Relaxed structures from a DFT study of interstitial O near the interface of HfO2/SiO2 on Si(110)

They can include metastable forms and reference structures, such as a clean host or a free molecule. Learned potentials proposed many of the starting structures, and made any amorphous part.

A periodic cell (H8Hf68O261Si244), relaxed in HSE06:
581
Lattice="10.8885 11.549 0 -10.8885 11.549 0 -0.6497 0.8591 35.8661" pbc="T T T"
Si 2.399 5.874 0.209
Si 2.397 17.407 0.184
Si -2.867 6.015 0.29
Si 1.173 7.928 0.344
Si -4.177 7.987 0.277
Si 6.71 7.981 0.277
Si -8.336 9.86 0.256
Si 2.545 9.875 0.258
Si -2.869 17.556 0.295
Si 1.174 19.461 0.322
Si -2.982 10.047 0.355
Si 7.898 10.044 0.356
Si -4.123 15.519 0.375
Si 6.765 15.524 0.364
Si -4.384 11.936 0.55
Si 6.501 11.941 0.537
Si -2.779 13.607 0.541
Si 8.106 13.612 0.545
Si -8.295 13.694 0.484
Si 2.588 13.694 0.491
Si 1.117 3.953 0.56
Si -9.64 11.776 0.58
Si 1.233 11.784 0.574
Si 1.108 15.496 0.558
Si 3.93 5.973 2.105
Si 3.925 17.518 2.091
Si -5.582 7.912 2.196
Si 5.306 7.917 2.198
Si -6.998 9.802 2.233
Si 3.889 9.808 2.231
Si -1.55 5.988 2.282
Si -0.169 7.927 2.302
Si -1.56 9.861 2.284
Si -5.535 15.626 2.292
Si 5.353 15.626 2.284
Si -1.552 17.535 2.285
Si -0.167 19.471 2.288
Si -1.559 21.408 2.279
Si -1.447 2.107 2.44
Si -5.708 11.759 2.419
Si 5.181 11.763 2.413
Si -6.952 13.734 2.391
Si -1.449 13.655 2.439
Si 3.934 13.736 2.393
Si -0.122 0.176 2.46
Si -0.193 4.066 2.46
Si -0.124 11.727 2.463
Si -0.195 15.613 2.462
Si 2.59 5.995 4.128
Si 2.59 17.543 4.12
Si -2.88 6.002 4.215
Si -4.271 7.898 4.171
Si 1.19 7.899 4.221
Si 6.618 7.9 4.172
Si -8.322 9.799 4.203
Si -2.897 9.814 4.22
Si 2.568 9.801 4.204
Si 7.994 9.815 4.218
Si -4.228 15.628 4.24
Si 6.661 15.629 4.234
Si -2.882 17.552 4.218
Si 1.188 19.446 4.212
Si 1.208 4.096 4.317
Si -9.641 11.739 4.312
Si -4.249 11.74 4.256
Si 1.248 11.74 4.312
Si 6.641 11.741 4.25
Si -8.348 13.713 4.275
Si -2.907 13.675 4.271
Si 2.541 13.714 4.278
Si 7.983 13.675 4.271
Si 1.207 15.646 4.317
Si -1.529 5.993 6.143
Si 3.914 5.984 6.103
Si -5.611 7.895 6.101
Si 5.278 7.896 6.104
Si -6.954 9.817 6.13
Si -1.53 9.815 6.149
Si 3.935 9.819 6.131
Si -5.605 15.617 6.142
Si 5.284 15.617 6.138
Si -1.529 17.542 6.144
Si 3.913 17.533 6.097
Si -1.529 21.364 6.148
Si -1.522 2.135 6.186
Si -0.167 4.073 6.226
Si -0.15 7.899 6.157
Si -0.169 11.747 6.164
Si 10.719 11.747 6.164
Si -5.612 11.753 6.156
Si 5.278 11.753 6.152
Si -6.956 13.69 6.161
Si -1.522 13.683 6.185
Si 3.934 13.691 6.162
Si -0.168 15.622 6.226
Si -0.15 19.447 6.152
Si -2.903 5.988 8.043
Si -4.28 7.894 8.03
Si 6.608 7.894 8.032
Si -9.663 11.748 8.03
Si 1.226 11.748 8.03
Si -2.903 17.536 8.044
Si 1.208 4.055 8.143
Si 2.576 5.97 8.069
Si 1.229 7.908 8.063
Si -8.307 9.827 8.064
Si -2.916 9.813 8.064
Si 2.582 9.828 8.066
Si 7.972 9.813 8.064
Si -4.259 11.757 8.07
Si 6.631 11.757 8.068
Si -8.318 13.685 8.076
Si -2.891 13.683 8.109
Si 2.572 13.686 8.077
Si 7.997 13.684 8.109
Si -4.253 15.604 8.065
Si 1.208 15.604 8.143
Si 6.635 15.606 8.062
Si 2.576 17.518 8.066
Si 1.228 19.457 8.06
Si -1.475 6.001 9.902
Si -5.645 7.889 9.949
Si -0.193 11.732 9.865
Si -1.476 17.549 9.902
Si -0.195 23.281 9.864
Si -1.487 2.126 10.015
Si 3.913 5.935 10.032
Si -0.14 7.922 9.965
Si 5.244 7.889 9.951
Si -6.982 9.829 10.027
Si -1.538 9.82 9.971
Si 3.908 9.829 10.029
Si -5.625 11.756 9.979
Si 5.264 11.756 9.977
Si -6.999 13.689 10.023
Si -1.485 13.675 10.013
Si 3.891 13.69 10.023
Si -5.585 15.58 10.004
Si 5.303 15.581 10.002
Si 3.912 17.484 10.03
Si -0.141 19.469 9.963
Si -1.538 21.369 9.971
Si -0.165 4.075 10.07
Si -0.164 15.624 10.07
Si -9.771 11.734 11.747
Si 1.12 11.733 11.748
Si -2.804 6.001 11.789
Si -4.187 7.881 11.771
Si 6.7 7.881 11.775
Si 6.664 11.77 11.849
Si -8.526 13.719 11.847
Si 2.365 13.719 11.849
Si -4.035 15.574 11.797
Si 6.853 15.575 11.796
Si -2.806 17.55 11.788
Si 1.241 7.867 11.87
Si -2.86 9.827 11.929
Si 8.029 9.827 11.931
Si -4.224 11.772 11.852
Si 1.238 19.415 11.871
Si 2.541 5.94 11.984
Si -8.377 9.843 11.957
Si 2.516 9.844 11.963
Si -2.786 13.609 11.973
Si 8.1 13.609 11.975
Si 2.541 17.49 11.983
Si 1.025 4.071 12.123
Si 1.027 15.62 12.123
Si -5.518 15.652 13.519
Si 5.371 15.653 13.52
Si -5.744 11.982 13.6
Si 5.148 11.983 13.6
Si -7.054 13.895 13.59
Si 3.836 13.895 13.592
Si -5.511 8.008 13.665
Si 5.38 8.007 13.671
Si -6.8 9.92 13.726
Si 4.092 9.921 13.735
Si -0.138 11.709 13.692
Si -0.142 23.261 13.692
Si -1.613 5.993 13.792
Si 4.069 6.007 13.792
Si -0.085 7.781 13.772
Si -1.405 9.686 13.826
Si -1.616 17.54 13.79
Si 4.069 17.556 13.792
Si -0.088 19.327 13.774
Si -1.406 21.235 13.831
Si -1.676 1.896 14.104
Si -0.455 3.988 14.139
Si -1.671 13.446 14.099
Si -0.452 15.538 14.138
O -9.668 11.867 14.661
O 1.225 11.853 14.663
H -2.603 6.205 14.884
O -4.542 8.342 14.946
H -5.035 12.226 14.856
H 5.867 12.232 14.85
H -2.605 17.749 14.883
O 6.347 8.335 14.955
O -7.597 14.336 15.115
O 3.295 14.336 15.118
O 0.823 7.799 15.174
O -5.257 15.509 15.185
O 5.634 15.509 15.186
O 0.816 19.335 15.178
O 3.51 5.478 15.281
O -2.144 9.328 15.261
O -7.052 9.692 15.348
O 3.512 17.027 15.282
O -2.147 20.878 15.266
O 3.848 9.698 15.36
O -2.648 13.024 15.383
O 8.244 13.02 15.395
O 0.233 4.223 15.645
O 0.234 15.777 15.645
Si -6.779 15.584 15.834
Si 4.112 15.584 15.836
Si -3.619 9.229 15.921
Si 7.268 9.227 15.93
O -4.036 10.79 16.101
O 6.848 10.789 16.106
Si -9.644 11.526 16.227
Si 1.248 11.526 16.232
O 0.421 10.145 16.371
O 0.424 21.689 16.351
Si 0.91 8.614 16.555
Si -3.267 12.134 16.615
Si 7.62 12.129 16.624
Si 0.908 20.161 16.553
Si -7.459 9.893 16.875
Si 3.433 9.894 16.886
O -8.2 11.335 16.91
O 2.69 11.335 16.918
O -10.387 12.678 17.014
O 0.511 12.692 17.006
Si -0.144 4.488 17.183
O 2.404 8.666 17.172
Si -0.141 16.044 17.183
O 2.402 20.214 17.169
O -1.5 5.368 17.346
O -3.706 8.486 17.335
O 7.182 8.49 17.347
O -1.499 16.921 17.346
O -6.84 15.469 17.421
O 4.052 15.469 17.423
O -4.348 12.967 17.512
O 6.541 12.963 17.523
O 8.791 11.645 17.635
O -2.091 11.656 17.621
O -0.062 8.018 17.668
O -0.066 19.58 17.673
O -0.475 3.151 18.019
O 1.042 5.244 17.983
O -0.467 14.708 18.021
O 1.044 16.805 17.98
O -6.377 9.901 18.076
O 4.51 9.901 18.091
Si 0.477 1.92 18.395
Si 0.485 13.475 18.391
O -3.841 5.885 18.632
O -3.841 17.436 18.637
Si -2.254 5.748 18.7
Si -2.252 17.301 18.701
O -8.957 13.857 19
O 1.94 13.861 19
O -1.91 7.324 19.148
Si 6.522 13.35 19.105
Si -4.366 13.355 19.093
Hf -4.036 7.937 19.167
Si -0.411 7.995 19.222
O -1.908 18.875 19.154
Hf -4.037 19.484 19.178
Si -0.412 19.55 19.228
O -3.583 14.723 19.326
O 7.307 14.716 19.338
Hf -7.236 15.261 19.337
Hf 3.657 15.26 19.34
Hf -1.756 11.133 19.475
Hf 9.123 11.131 19.491
O -0.106 1.01 19.637
Si 1.238 5.532 19.587
Si -6.664 9.475 19.635
O -0.095 12.558 19.629
Si 1.244 17.089 19.584
O -6.117 7.9 19.652
O 4.775 7.901 19.67
Si 4.224 9.473 19.651
O -5.873 13.604 19.737
O 5.015 13.602 19.746
O 2.822 5.557 19.818
O 2.828 17.111 19.814
O -3.16 9.626 19.851
O 7.72 9.623 19.872
O -3.611 12.167 19.948
O 0.583 6.976 19.971
O -0.506 9.435 19.951
O 7.271 12.163 19.965
O 0.587 18.531 19.973
O -0.513 20.985 19.966
O -1.9 4.985 20.082
O -8.148 9.8 20.124
O 2.737 9.792 20.135
O -1.899 16.536 20.081
O 0.564 4.364 20.468
O 0.569 15.922 20.464
O -5.875 16.33 20.5
O 5.017 16.331 20.499
Hf -3.896 4.551 20.721
O -5.637 10.121 20.696
O 5.24 10.125 20.719
Hf -3.898 16.101 20.715
O -4.19 6.723 21
O -4.189 18.267 21.013
Hf -9.276 13.005 21.066
Hf 1.622 13 21.062
O -7.886 14.49 21.119
O 3.006 14.489 21.123
Hf 4.492 6.636 21.433
Hf 4.49 18.193 21.411
O -1.845 11.289 21.511
O 9.034 11.283 21.531
Hf -3.965 10.761 21.568
Hf 6.916 10.756 21.593
O -7.713 12.025 21.786
O 3.181 12.022 21.792
Hf -0.795 4.657 21.921
Hf -0.792 16.221 21.915
O 3.092 7.959 22.029
O -10.167 11.194 21.985
O 0.729 11.191 21.978
Hf -6.294 13.648 21.967
Hf 4.594 13.644 21.98
O -4.494 14.607 22.048
O 3.087 19.512 22.01
O -1.339 7.452 22.089
Hf -8.401 9.993 22.134
Hf 2.492 9.988 22.146
O 6.392 14.606 22.057
O -1.343 18.991 22.109
Hf -0.888 9.434 22.218
Hf -0.899 20.979 22.236
O -2.813 5.032 22.515
O -2.816 16.571 22.517
O -3.094 9.21 22.563
O -5.225 11.996 22.596
O 5.664 11.997 22.63
O -3.102 20.751 22.584
O -1.445 2.877 22.695
O -1.426 14.436 22.683
O 1.011 2.151 22.815
O 3.406 5.571 22.806
Hf -3.151 7.131 22.793
O 1.025 13.694 22.816
O 3.4 17.127 22.785
Hf -3.158 18.667 22.817
O 0.951 8.778 22.943
O 0.95 20.331 22.94
O 0.516 5.55 22.981
O 0.527 17.097 22.981
O -5.282 7.398 23.092
O 5.606 7.389 23.109
Hf -0.742 12.428 23.225
Hf 10.137 12.423 23.238
Hf 1.785 18.527 23.443
Hf 1.783 6.969 23.456
O -7.091 10.006 23.742
O -7.13 14.428 23.708
O 3.755 14.442 23.714
Hf 7.576 14.444 23.747
Hf -3.299 14.466 23.732
O 3.79 10.009 23.765
O -1.103 10.492 23.875
O -2.636 12.536 23.873
O 8.236 12.526 23.894
O -1.103 22.036 23.896
O 5.971 16.231 24.441
Hf -5.904 11.671 24.546
O -4.91 16.222 24.459
Hf -6.877 16.353 24.544
Hf 4.007 16.389 24.525
Hf -6.003 8.486 24.616
Hf 4.87 8.472 24.636
O -4.597 10.117 24.613
Hf 4.974 11.66 24.581
O -2.564 6.743 24.741
O 6.283 10.109 24.652
Hf -8.978 13.832 24.733
Hf 1.913 13.842 24.732
O 3.323 7.106 24.841
O -4.808 13.403 24.758
O 6.049 13.41 24.803
O -2.565 18.26 24.757
O 3.336 18.659 24.823
O -10.691 12.698 25.005
O 0.198 12.694 25.004
O 2.06 4.267 25.248
O -7.753 12.295 25.209
O 3.134 12.322 25.253
O 2.091 15.823 25.27
O 0.666 6.804 25.363
Hf -2.611 10.55 25.401
Hf 8.281 10.535 25.438
O 0.694 18.348 25.354
O -2.944 3.52 25.64
O -2.934 15.069 25.639
Hf -3.743 5.449 25.99
O -5.028 7.083 25.992
O -1.182 9.232 25.99
Hf -3.754 16.984 26.035
O -5.04 18.613 26.013
O -1.214 20.731 26
Hf -1.103 7.354 26.11
Hf -1.091 18.859 26.111
O -2.008 12.036 26.477
O 8.92 12.017 26.489
O 3.867 5.377 26.645
O -6.374 9.229 26.597
O 4.475 9.19 26.601
O -5.611 11.802 26.614
O 5.241 11.79 26.645
Hf -4.434 13.904 26.701
Hf 6.437 13.907 26.739
O 3.891 16.968 26.654
Hf 1.729 5.651 26.796
Hf 1.756 17.233 26.802
O -9.273 13.585 26.881
O 1.6 13.595 26.879
Hf -0.104 12.07 27.045
O -6.468 14.164 26.961
O -3.529 9.846 27.061
O 7.352 9.868 27.108
Hf -10.952 12.097 27.057
O 4.405 14.111 27.206
O -2.32 6.147 27.309
Hf -7.58 12.365 27.348
O -2.298 17.678 27.331
O 1.728 10.836 27.375
O -9.138 10.853 27.384
Hf 3.251 12.344 27.405
O -4.666 15.816 27.423
O 6.221 15.839 27.389
Hf -6.421 7.338 27.462
Hf 4.427 7.27 27.469
O 0.13 4.689 27.615
O 2.414 7.526 27.604
O 0.149 16.223 27.57
O 2.457 19.098 27.605
Hf -5.167 10.208 27.919
Hf 5.675 10.159 27.909
O -0.171 7.451 27.988
O -0.107 18.961 27.969
Hf 1.114 9.039 28.265
Hf 1.133 20.596 28.258
Hf -6.545 15.614 28.413
Hf 4.4 15.74 28.421
O -0.376 1.775 28.496
O 2.439 4.611 28.491
O -0.505 10.457 28.486
O -4.164 13.226 28.524
O -0.422 13.31 28.476
O 6.836 13.256 28.526
O 2.461 16.105 28.47
O -0.486 22.001 28.489
Hf 1.04 14.597 28.688
Hf 1.101 3.047 28.785
O 5.344 8.44 28.921
O -5.528 8.502 28.942
Hf -1.14 5.708 28.959
O -6.621 11.426 29.005
O 4.287 11.419 29.015
O -7.911 13.604 29.03
Hf -1.109 17.229 28.981
O -6.042 17.534 29.036
O 4.9 17.614 29.037
O 2.632 13.373 29.257
O -2.862 11.342 29.6
O 8.062 11.347 29.647
O -2.656 4.661 29.75
Si -1.415 10.659 29.821
O -2.622 16.195 29.75
Si -1.394 22.192 29.818
Si -3.613 12.735 29.947
Si 7.313 12.742 29.963
O 1.733 8.962 30.076
O 0.201 15.885 30.134
O 1.727 20.509 30.074
O 0.141 4.394 30.152
O -1.768 9.206 30.334
O 4.659 14.847 30.328
O -6.141 14.853 30.356
O -1.739 20.75 30.353
O -1.167 6.777 30.648
Hf -5.543 7.228 30.645
Hf 5.348 7.167 30.617
Hf -6.776 12.711 30.578
Hf 4.101 12.684 30.579
O -2.588 13.762 30.626
O -1.141 18.327 30.628
O 8.331 13.771 30.662
O -9.412 13.753 30.774
O -0.519 11.487 30.874
O -4.871 12.44 30.912
O 6.03 12.47 30.896
O -0.483 23.02 30.881
O -3.677 19.064 31.035
Si -2.754 3.773 31.078
O -3.687 7.54 31.093
Si -2.716 15.31 31.087
Si -2.129 7.924 31.218
Si -2.127 19.451 31.203
O 3.997 8.374 31.345
O -6.916 8.399 31.382
Si 2.411 8.49 31.482
Si 2.381 20.039 31.493
O 0.425 13.853 31.643
O 0.345 2.368 31.683
Si -0.008 4.062 31.716
Si 0.061 15.439 31.703
Si 5.159 15.606 31.722
O 4.797 17.15 31.709
Si -5.673 15.604 31.751
O -6.061 17.142 31.757
O 1.799 7.054 31.923
O -4.074 15.489 31.93
O 6.757 15.469 31.89
O 1.78 18.599 31.919
O -1.543 4.11 32.149
O -7.526 11.737 32.127
O 3.289 11.796 32.128
Si -0.239 12.442 32.126
O -1.484 15.628 32.114
Si -11.14 12.365 32.161
O 1.077 4.702 32.697
O 2.033 9.514 32.66
O 1.109 16.206 32.662
O 1.974 21.074 32.656
O -1.881 8.364 32.758
O -6.436 14.657 32.849
O 4.411 14.671 32.837
O -1.903 19.871 32.752
O -1.611 12.674 32.944
O 9.294 12.676 32.961
Si -8.56 11.024 33.127
Si 2.28 11.033 33.133
O -9.966 11.836 33.082
O 0.845 11.761 33.092
Si 1.298 6.247 33.211
Si 1.282 17.742 33.182
O -0.173 6.662 33.694
O -0.187 18.16 33.676
Si -1.311 7.716 34.097
Si -1.31 19.225 34.084
O 2.28 6.443 34.498
Si -1.92 12.712 34.519
Si 8.972 12.71 34.547
Si -6.525 14.617 34.471
Si 4.357 14.625 34.464
O 2.264 17.961 34.475
O -8.14 10.934 34.701
O 2.733 10.953 34.7
O -2.473 6.919 34.886
O -2.705 11.346 34.92
O 8.181 11.345 34.919
O -8.072 14.627 34.943
O -2.47 18.449 34.897
H -5.726 8.816 34.951
H 5.16 8.814 34.951
O -0.635 8.857 35.022
O -5.853 13.251 35.036
O 5.046 13.259 35.015
O -2.733 14.05 34.95
O 8.173 14.056 34.959
O 2.82 14.63 34.957
O -5.773 15.966 34.984
O 5.123 15.971 34.966
O -0.622 20.38 34.989
O -0.481 1.235 35.234
O -0.496 12.808 35.236
H -0.476 4.644 35.286
H -0.486 16.175 35.288
